Relaxed surfaces of Ba2Ni2Zn (R-3m)

Miller indices refer to the conventional cell with roughly a = 4.3 Å, c = 28.8 Å. A slab's termination, or an adsorbate's site, needn't be the most stable one. Unless it was free, the lattice is the bulk crystal's, which may come from another functional.

A (0001) slab (4 Ba, 4 Ni and 2 Zn atoms, net moment 0.5 μB), relaxed in r2SCAN+rVV10:
10
Lattice="4.2186 0 0 -2.1093 3.6534 0 0 0 30.008" pbc="T T F"
Ba 0 0 7.952
Ni 0 2.436 10.088
Zn 2.109 1.218 10.443
Ni 0 0 10.76
Ba 0 2.436 12.974
Ba 0 2.436 17.034
Ni 2.109 1.218 19.248
Zn 0 0 19.565
Ni 0 2.436 19.92
Ba 2.109 1.218 22.056
